Relaxed crystal structures

CoIn2 (Fddd), relaxed in PBEsol:
{"group": "Fddd", "origin": 2, "cell": {"a": 5.16, "b": 9.359, "c": 17.554}, "sites": [["Co", "16g", 0.125, 0.125, 0.2534], ["In", "16f", 0.125, 0.2834, 0.125], ["In", "16g", 0.125, 0.125, 0.5354]]}
